Relaxed structures: P63/mmc Ti3Al(0001) on Pnma TiSi(110)

5 cells of Ti3Al(0001) on 4 of TiSi(110), with [1-100] along [001]; the film is strained by +3.7% and +0.3% in the plane and −1.1% along its normal. The learned potential PET-MAD placed the film on the substrate, for up to three pairs of terminations. DFT then relaxed up to 6 Å on each side of the interface, with the rest of the substrate held and the rest of the film rigid, and the same atoms of each slab alone.

The interface (25 Al, 64 Si and 139 Ti atoms), relaxed in r2SCAN+rVV10:
228
Lattice="-9.9762 0 0 -4.9881 -14.8865 0 0 0 35.84" pbc="T T F"
Si -10.524 -10.049 6.75
Si -5.536 -10.049 6.75
Ti -13.018 -9.238 6.678
Ti -8.03 -9.238 6.678
Si -10.524 -2.606 6.75
Si -5.536 -2.606 6.75
Ti -8.03 -1.794 6.678
Ti -3.042 -1.794 6.678
Si -13.182 -14.213 6.974
Si -8.194 -14.213 6.974
Si -8.194 -6.77 6.974
Si -3.206 -6.77 6.974
Ti -10.599 -7.56 7.628
Ti -5.611 -7.56 7.628
Ti -5.611 -0.117 7.628
Ti -0.623 -0.117 7.628
Ti -9.339 -12.098 8.055
Ti -4.351 -12.098 8.055
Ti -9.339 -4.655 8.055
Ti -4.351 -4.655 8.055
Si -11.782 -12.798 8.225
Si -6.794 -12.798 8.225
Si -6.794 -5.355 8.225
Si -1.806 -5.355 8.225
Si -9.294 -9.658 8.738
Si -4.306 -9.658 8.738
Si -9.294 -2.214 8.738
Si -4.306 -2.214 8.738
Ti -11.848 -10.397 9.112
Ti -6.86 -10.397 9.112
Ti -6.86 -2.954 9.112
Ti -1.872 -2.954 9.112
Ti -8.126 -7.516 9.557
Ti -3.138 -7.516 9.557
Ti -8.126 -0.072 9.557
Ti -3.138 -0.072 9.557
Si -10.722 -8.273 10.02
Si -5.734 -8.273 10.02
Si -5.734 -0.83 10.02
Si -0.746 -0.83 10.02
Si -13.161 -12.525 10.253
Si -8.173 -12.525 10.253
Si -8.173 -5.082 10.253
Si -3.185 -5.082 10.253
Ti -10.61 -13.265 10.658
Ti -5.622 -13.265 10.658
Ti -10.61 -5.821 10.658
Ti -5.622 -5.821 10.658
Ti -9.341 -10.412 11.164
Ti -4.353 -10.412 11.164
Ti -9.341 -2.969 11.164
Ti -4.353 -2.969 11.164
Si -11.75 -11.149 11.561
Si -6.762 -11.149 11.561
Si -6.762 -3.705 11.561
Si -1.774 -3.705 11.561
Si -9.254 -7.948 11.831
Si -4.266 -7.948 11.831
Si -9.254 -0.505 11.831
Si -4.266 -0.505 11.831
Ti -11.831 -8.696 12.248
Ti -6.843 -8.696 12.248
Ti -6.843 -1.252 12.248
Ti -1.855 -1.252 12.248
Ti -13.11 -13.26 12.718
Ti -8.121 -13.26 12.718
Ti -8.121 -5.817 12.718
Ti -3.133 -5.817 12.718
Si -10.691 -14.022 13.148
Si -10.691 -6.567 13.125
Si -5.707 -6.569 13.123
Si -5.701 -14.028 13.153
Si -13.193 -10.793 13.414
Si -8.207 -10.795 13.412
Si -8.177 -3.335 13.431
Si -3.196 -3.342 13.425
Ti -10.614 -11.539 13.791
Ti -5.622 -11.549 13.791
Ti -10.585 -4.087 13.784
Ti -5.605 -4.089 13.792
Ti -9.374 -8.676 14.29
Ti -4.371 -8.677 14.312
Ti -4.339 -1.227 14.337
Ti -9.323 -1.236 14.351
Si -11.786 -9.428 14.75
Si -6.788 -9.422 14.718
Si -6.744 -1.981 14.796
Si -1.766 -1.982 14.763
Si -14.238 -13.68 15.029
Si -9.253 -13.671 15.013
Si -9.224 -6.218 14.959
Si -4.247 -6.21 14.956
Ti -11.831 -6.966 15.422
Ti -6.837 -6.96 15.408
Ti -11.825 -14.409 15.467
Ti -6.847 -14.413 15.472
Ti -13.139 -11.521 15.834
Ti -8.149 -11.514 15.842
Ti -8.08 -4.066 15.867
Ti -3.097 -4.077 15.863
Si -10.674 -12.209 16.196
Si -5.684 -12.223 16.206
Si -10.607 -4.799 16.183
Si -5.637 -4.797 16.197
Si -8.277 -9.083 16.581
Si -3.298 -9.123 16.658
Si -8.185 -1.622 16.72
Si -3.225 -1.648 16.67
Ti -5.738 -9.786 17.007
Ti -10.704 -9.756 17.081
Ti -10.618 -2.394 17.08
Ti -5.636 -2.426 17.176
Ti -9.429 -6.969 17.391
Ti -4.439 -6.963 17.367
Ti -14.328 -14.312 17.587
Ti -9.321 -14.327 17.556
Si -6.951 -7.681 17.927
Si -11.96 -7.671 17.963
Si -1.822 -0.272 18.042
Si -6.777 -0.179 18.081
Ti -12.011 -12.493 18.189
Ti -7.041 -12.547 18.179
Si -9.474 -11.76 18.238
Si -4.478 -11.666 18.229
Ti -1.872 -5.253 18.169
Si -9.241 -4.511 18.178
Si -4.28 -4.511 18.198
Ti -6.786 -5.249 18.263
Ti -8.346 -9.511 19.167
Ti -2.981 -2.542 19.169
Ti -7.976 -2.527 19.282
Ti -3.39 -9.398 19.356
Al -5.487 -1.327 19.945
Al -10.828 -10.555 20.015
Al -5.697 -7.498 20.029
Ti -8.371 -6.27 20.021
Ti -0.545 -1.335 20.02
Ti -10.497 -13.448 20.15
Ti -5.832 -10.496 20.058
Ti -10.629 -7.717 20.055
Ti -3.304 -6.146 20.064
Al -5.574 -13.423 20.194
Al -10.637 -4.186 20.212
Ti -5.671 -4 20.24
Ti -13.078 -14.754 20.254
Ti -8.062 -14.72 20.269
Ti -13.222 -11.988 20.42
Ti -8.122 -11.989 20.454
Ti -9.033 -10.262 22.219
Ti -3.997 -7.502 22.243
Al -4.061 -10.333 22.326
Ti -11.571 -9.021 22.262
Ti -6.6 -8.837 22.255
Ti -6.437 -5.963 22.26
Ti -11.353 -5.928 22.265
Al -3.957 -4.475 22.314
Ti -8.898 -4.377 22.291
Ti -1.537 -2.936 22.315
Ti -6.511 -2.797 22.316
Ti -4.009 -1.604 22.256
Al -8.976 -1.513 22.312
Ti -6.382 -14.873 22.393
Ti -6.386 -11.96 22.428
Ti -11.351 -11.943 22.399
Al -9.015 -7.433 22.35
Ti -6.345 -0.017 22.363
Ti -13.968 -13.444 22.453
Al -8.988 -13.433 22.472
Ti -8.2 -14.831 24.591
Ti -10.661 -13.397 24.59
Al -5.659 -13.396 24.591
Ti -13.188 -11.854 24.591
Ti -8.186 -11.945 24.591
Al -10.647 -10.419 24.591
Ti -5.673 -10.42 24.59
Ti -3.198 -8.968 24.591
Ti -8.2 -8.877 24.591
Ti -10.661 -7.442 24.59
Al -5.659 -7.442 24.591
Ti -8.186 -5.991 24.591
Ti -3.212 -5.899 24.591
Al -10.647 -4.465 24.591
Ti -5.673 -4.465 24.59
Ti -3.198 -3.013 24.591
Ti -8.2 -2.922 24.591
Al -5.659 -1.487 24.591
Ti -0.685 -1.488 24.59
Ti -8.186 -0.036 24.591
Al -8.991 -13.392 26.845
Al -4.003 -10.415 26.845
Al -8.991 -7.437 26.845
Al -4.003 -4.46 26.845
Al -8.991 -1.483 26.845
Ti -6.456 -14.843 26.907
Ti -13.941 -13.395 26.921
Ti -11.444 -11.866 26.907
Ti -6.452 -11.948 26.906
Ti -8.953 -10.417 26.921
Ti -11.44 -8.97 26.906
Ti -6.456 -8.888 26.907
Ti -3.965 -7.44 26.921
Ti -6.452 -5.993 26.906
Ti -11.444 -5.911 26.907
Ti -8.953 -4.463 26.921
Ti -1.464 -3.016 26.906
Ti -6.456 -2.934 26.907
Ti -3.965 -1.485 26.921
Ti -6.452 -0.038 26.906
Ti -8.235 -14.77 29.102
Ti -10.594 -13.395 29.092
Ti -8.237 -12.021 29.102
Ti -13.223 -11.793 29.102
Ti -5.606 -10.417 29.092
Ti -3.249 -9.044 29.102
Ti -8.235 -8.815 29.102
Ti -10.594 -7.44 29.092
Ti -8.237 -6.066 29.102
Ti -3.247 -5.838 29.102
Ti -5.606 -4.463 29.092
Ti -3.249 -3.089 29.102
Ti -8.235 -2.861 29.102
Ti -0.617 -1.485 29.092
Ti -8.237 -0.112 29.102
Al -5.676 -13.396 29.204
Al -10.664 -10.418 29.204
Al -5.676 -7.441 29.204
Al -10.664 -4.464 29.204
Al -5.676 -1.486 29.204

The strained slab of P63/mmc Ti3Al(0001) alone (25 Al and 75 Ti atoms), relaxed in r2SCAN+rVV10:
100
Lattice="-9.9762 0 0 -4.9881 -14.8865 0 0 0 22.4" pbc="T T F"
Al -5.673 -13.448 6.59
Al -10.662 -10.471 6.591
Al -5.673 -7.493 6.59
Al -10.662 -4.516 6.59
Al -5.673 -1.539 6.591
Ti -8.232 -14.831 6.716
Ti -10.637 -13.446 6.736
Ti -8.232 -12.062 6.715
Ti -13.22 -11.853 6.716
Ti -5.649 -10.468 6.736
Ti -3.244 -9.085 6.715
Ti -8.232 -8.876 6.716
Ti -10.638 -7.491 6.736
Ti -8.232 -6.107 6.715
Ti -3.244 -5.899 6.716
Ti -5.649 -4.514 6.736
Ti -3.244 -3.13 6.715
Ti -8.232 -2.921 6.716
Ti -0.662 -1.536 6.736
Ti -8.232 -0.153 6.715
Ti -13.931 -13.447 8.863
Ti -6.457 -12.005 8.875
Ti -11.448 -11.914 8.877
Ti -8.943 -10.469 8.864
Ti -11.445 -9.028 8.875
Ti -6.46 -8.936 8.877
Ti -3.955 -7.492 8.863
Ti -6.458 -6.051 8.876
Ti -11.448 -5.959 8.877
Ti -8.943 -4.514 8.863
Ti -1.469 -3.074 8.875
Ti -6.46 -2.982 8.877
Ti -3.955 -1.537 8.863
Ti -6.458 -0.096 8.875
Ti -1.472 -0.004 8.877
Al -8.998 -13.445 8.957
Al -4.01 -10.467 8.957
Al -8.998 -7.49 8.957
Al -4.01 -4.513 8.957
Al -8.998 -1.536 8.957
Ti -8.209 -14.885 11.199
Ti -10.67 -13.451 11.198
Al -5.668 -13.45 11.198
Ti -8.195 -11.999 11.199
Ti -13.197 -11.907 11.199
Al -10.656 -10.473 11.198
Ti -5.682 -10.473 11.198
Ti -3.207 -9.022 11.199
Ti -8.209 -8.93 11.199
Ti -10.67 -7.496 11.198
Al -5.668 -7.495 11.198
Ti -8.195 -6.044 11.199
Ti -3.221 -5.953 11.199
Al -10.656 -4.518 11.198
Ti -5.682 -4.519 11.198
Ti -3.207 -3.067 11.199
Ti -8.209 -2.975 11.199
Al -5.668 -1.541 11.198
Ti -0.694 -1.541 11.198
Ti -8.195 -0.09 11.199
Ti -13.95 -13.448 13.529
Al -8.999 -13.446 13.452
Ti -6.461 -12.001 13.513
Ti -11.453 -11.919 13.514
Ti -8.962 -10.471 13.529
Al -4.011 -10.468 13.452
Ti -11.449 -9.024 13.513
Ti -6.465 -8.942 13.514
Al -8.999 -7.491 13.452
Ti -3.974 -7.494 13.529
Ti -11.453 -5.965 13.514
Ti -6.461 -6.047 13.513
Ti -8.962 -4.516 13.529
Al -4.011 -4.514 13.452
Ti -1.473 -3.069 13.513
Ti -6.465 -2.987 13.514
Al -8.999 -1.536 13.452
Ti -3.974 -1.539 13.529
Ti -6.461 -0.092 13.513
Ti -1.477 -0.01 13.514
Ti -8.243 -14.824 15.71
Ti -10.602 -13.448 15.699
Ti -8.246 -12.075 15.709
Ti -13.232 -11.846 15.71
Ti -5.614 -10.471 15.699
Ti -3.258 -9.097 15.709
Ti -8.243 -8.869 15.71
Ti -10.602 -7.494 15.699
Ti -8.246 -6.12 15.709
Ti -3.255 -5.892 15.71
Ti -5.614 -4.516 15.699
Ti -3.258 -3.143 15.709
Ti -8.243 -2.914 15.71
Ti -0.626 -1.539 15.699
Ti -8.246 -0.165 15.709
Al -5.684 -13.449 15.812
Al -10.673 -10.472 15.812
Al -5.684 -7.495 15.812
Al -10.673 -4.517 15.812
Al -5.684 -1.54 15.812

The interface (25 Al, 64 Si and 139 Ti atoms), relaxed in r2SCAN+rVV10:
228
Lattice="-9.9762 0 0 -4.9881 -14.8865 0 0 0 38.4" pbc="T T F"
Si -13.129 -14.276 7.682
Si -8.141 -14.276 7.682
Si -8.141 -6.832 7.682
Si -3.153 -6.832 7.682
Ti -10.615 -14.873 8.3
Ti -5.627 -14.873 8.3
Ti -10.615 -7.429 8.3
Ti -5.627 -7.429 8.3
Ti -9.374 -12.141 8.8
Ti -4.386 -12.141 8.8
Ti -9.374 -4.698 8.8
Ti -4.386 -4.698 8.8
Si -11.831 -12.742 8.883
Si -6.843 -12.742 8.883
Si -6.843 -5.298 8.883
Si -1.855 -5.298 8.883
Si -9.343 -9.625 9.153
Si -4.355 -9.625 9.153
Si -9.343 -2.182 9.153
Si -4.355 -2.182 9.153
Ti -11.872 -10.377 9.812
Ti -6.884 -10.377 9.812
Ti -6.884 -2.934 9.812
Ti -1.896 -2.934 9.812
Ti -8.123 -7.525 10.21
Ti -3.135 -7.525 10.21
Ti -8.123 -0.081 10.21
Ti -3.135 -0.081 10.21
Si -10.696 -8.293 10.63
Si -5.708 -8.293 10.63
Si -5.708 -0.85 10.63
Si -0.72 -0.85 10.63
Si -13.149 -12.516 10.934
Si -8.161 -12.516 10.934
Si -8.161 -5.073 10.934
Si -3.172 -5.073 10.934
Ti -10.604 -13.264 11.308
Ti -5.616 -13.264 11.308
Ti -10.604 -5.821 11.308
Ti -5.616 -5.821 11.308
Ti -9.331 -10.377 11.749
Ti -4.343 -10.377 11.749
Ti -9.331 -2.934 11.749
Ti -4.343 -2.934 11.749
Si -11.732 -11.135 12.216
Si -6.744 -11.135 12.216
Si -6.744 -3.692 12.216
Si -1.756 -3.692 12.216
Si -9.251 -7.931 12.482
Si -4.263 -7.931 12.482
Si -9.251 -0.488 12.482
Si -4.263 -0.488 12.482
Ti -11.835 -8.684 12.903
Ti -6.847 -8.684 12.903
Ti -6.847 -1.241 12.903
Ti -1.859 -1.241 12.903
Ti -13.11 -13.26 13.354
Ti -8.121 -13.26 13.354
Ti -8.121 -5.817 13.354
Ti -3.133 -5.817 13.354
Si -10.698 -14.008 13.772
Si -5.71 -14.008 13.772
Si -10.698 -6.565 13.772
Si -5.71 -6.565 13.772
Si -13.192 -10.786 14.05
Si -8.204 -10.786 14.05
Si -8.204 -3.343 14.05
Si -3.216 -3.343 14.05
Ti -10.616 -11.534 14.468
Ti -5.627 -11.534 14.468
Ti -10.615 -4.09 14.468
Ti -5.627 -4.09 14.468
Ti -9.332 -8.644 14.923
Ti -4.352 -8.649 14.917
Ti -9.34 -1.216 14.92
Ti -4.356 -1.21 14.92
Si -11.751 -9.385 15.304
Si -6.763 -9.394 15.313
Si -6.76 -1.959 15.346
Si -1.784 -1.95 15.31
Si -9.232 -13.642 15.649
Si -9.24 -6.165 15.645
Si -4.24 -6.18 15.63
Si -14.221 -13.652 15.661
Ti -11.794 -14.378 16.114
Ti -6.81 -14.389 16.108
Ti -11.793 -6.926 16.13
Ti -6.815 -6.938 16.098
Ti -13.094 -11.497 16.518
Ti -8.111 -11.487 16.524
Ti -8.106 -4.04 16.597
Ti -3.108 -4.045 16.573
Si -10.676 -12.26 16.923
Si -5.696 -12.277 16.923
Si -5.65 -4.809 16.939
Si -10.63 -4.797 16.998
Si -8.15 -8.984 17.166
Si -3.163 -8.997 17.152
Si -8.145 -1.504 17.176
Si -3.157 -1.513 17.157
Ti -10.575 -9.783 17.452
Ti -5.592 -9.792 17.482
Ti -10.563 -2.275 17.456
Ti -5.587 -2.298 17.569
Ti -9.308 -14.355 18.136
Ti -4.32 -6.961 18.058
Ti -9.305 -6.934 18.079
Ti -14.299 -14.371 18.183
Si -6.697 -7.789 18.75
Si -11.733 -7.71 18.729
Si -9.319 -11.888 18.832
Si -4.326 -11.922 18.816
Si -6.775 -0.195 18.811
Si -1.809 -0.28 18.881
Si -4.341 -4.662 19.042
Ti -6.862 -5.286 19.082
Ti -6.886 -12.557 19.155
Ti -11.85 -12.485 19.161
Ti -1.884 -5.15 19.188
Si -9.296 -4.636 19.223
Ti -3.293 -2.434 19.41
Ti -8.226 -9.752 19.514
Ti -3.272 -9.743 19.493
Ti -8.237 -2.332 19.464
Si -5.741 -10.283 19.933
Si -10.75 -10.082 19.92
Si -5.889 -2.978 19.938
Si -10.765 -2.559 19.85
Ti -4.86 -0.686 21.024
Ti -12.304 -14.175 21.35
Ti -9.682 -12.458 21.338
Ti -9.615 -6.538 21.282
Ti -4.653 -6.473 21.253
Ti -4.648 -12.361 21.355
Ti -12.076 -7.946 21.383
Al -7.099 -8.041 21.51
Ti -9.756 -0.644 21.472
Al -7.249 -13.957 21.553
Al -12.142 -11.035 21.69
Ti -7.141 -4.863 21.702
Ti -7.214 -11.074 21.753
Al -2.063 -5.067 21.824
Ti -4.465 -3.714 21.762
Ti -9.577 -3.586 21.772
Ti -2.271 -2.074 21.817
Ti -4.521 -9.39 21.909
Al -7.224 -2.043 21.868
Ti -9.516 -9.447 21.964
Al -10.483 -13.986 23.738
Ti -5.481 -13.968 23.772
Ti -7.983 -6.602 23.793
Ti -3.015 -6.54 23.846
Ti -2.987 -0.474 23.849
Ti -12.932 -12.452 23.851
Ti -7.969 -12.518 23.895
Ti -10.397 -11.087 23.914
Al -5.431 -11.045 23.901
Ti -12.761 -9.527 23.936
Al -10.472 -7.916 23.893
Ti -5.456 -7.874 23.856
Ti -10.354 -5.09 23.923
Al -5.437 -5.073 23.901
Al -10.42 -2.016 23.92
Ti -5.388 -2.028 23.857
Ti -7.98 -0.569 23.903
Ti -7.807 -9.439 23.976
Ti -2.859 -3.61 23.984
Ti -7.863 -3.533 23.985
Ti -12.107 -13.971 26.159
Al -7.105 -13.971 26.159
Ti -9.632 -12.519 26.16
Ti -4.658 -12.428 26.16
Al -12.093 -10.993 26.159
Ti -7.119 -10.994 26.159
Ti -9.646 -9.451 26.16
Ti -4.643 -9.542 26.16
Ti -12.107 -8.016 26.159
Al -7.105 -8.016 26.159
Ti -9.632 -6.565 26.16
Ti -4.658 -6.473 26.16
Ti -7.119 -5.039 26.159
Al -2.117 -5.039 26.159
Ti -4.643 -3.587 26.16
Ti -9.646 -3.496 26.16
Al -7.105 -2.061 26.159
Ti -2.131 -2.062 26.159
Ti -9.631 -0.61 26.16
Ti -4.658 -0.519 26.16
Al -10.436 -13.966 28.414
Al -5.448 -10.989 28.414
Al -10.436 -8.011 28.414
Al -5.448 -5.034 28.414
Al -10.436 -2.057 28.414
Ti -5.41 -13.969 28.49
Ti -7.898 -12.522 28.474
Ti -12.89 -12.44 28.475
Ti -10.399 -10.991 28.49
Ti -12.886 -9.544 28.474
Ti -7.902 -9.462 28.475
Ti -5.41 -8.014 28.49
Ti -7.898 -6.567 28.474
Ti -2.913 -6.485 28.475
Ti -10.399 -5.037 28.49
Ti -2.909 -3.59 28.474
Ti -7.901 -3.508 28.475
Ti -5.41 -2.059 28.49
Ti -7.897 -0.612 28.474
Ti -2.913 -0.53 28.475
Ti -12.039 -13.969 30.661
Ti -9.682 -12.595 30.67
Ti -4.692 -12.367 30.671
Ti -7.051 -10.992 30.661
Ti -4.694 -9.618 30.67
Ti -9.68 -9.39 30.671
Ti -12.039 -8.014 30.661
Ti -9.682 -6.641 30.67
Ti -4.692 -6.412 30.671
Ti -7.051 -5.037 30.661
Ti -4.694 -3.663 30.67
Ti -9.68 -3.435 30.671
Ti -2.063 -2.059 30.661
Ti -9.682 -0.686 30.67
Ti -4.692 -0.458 30.671
Al -7.121 -13.97 30.773
Al -12.109 -10.992 30.773
Al -7.121 -8.015 30.773
Al -2.133 -5.038 30.773
Al -7.121 -2.061 30.773
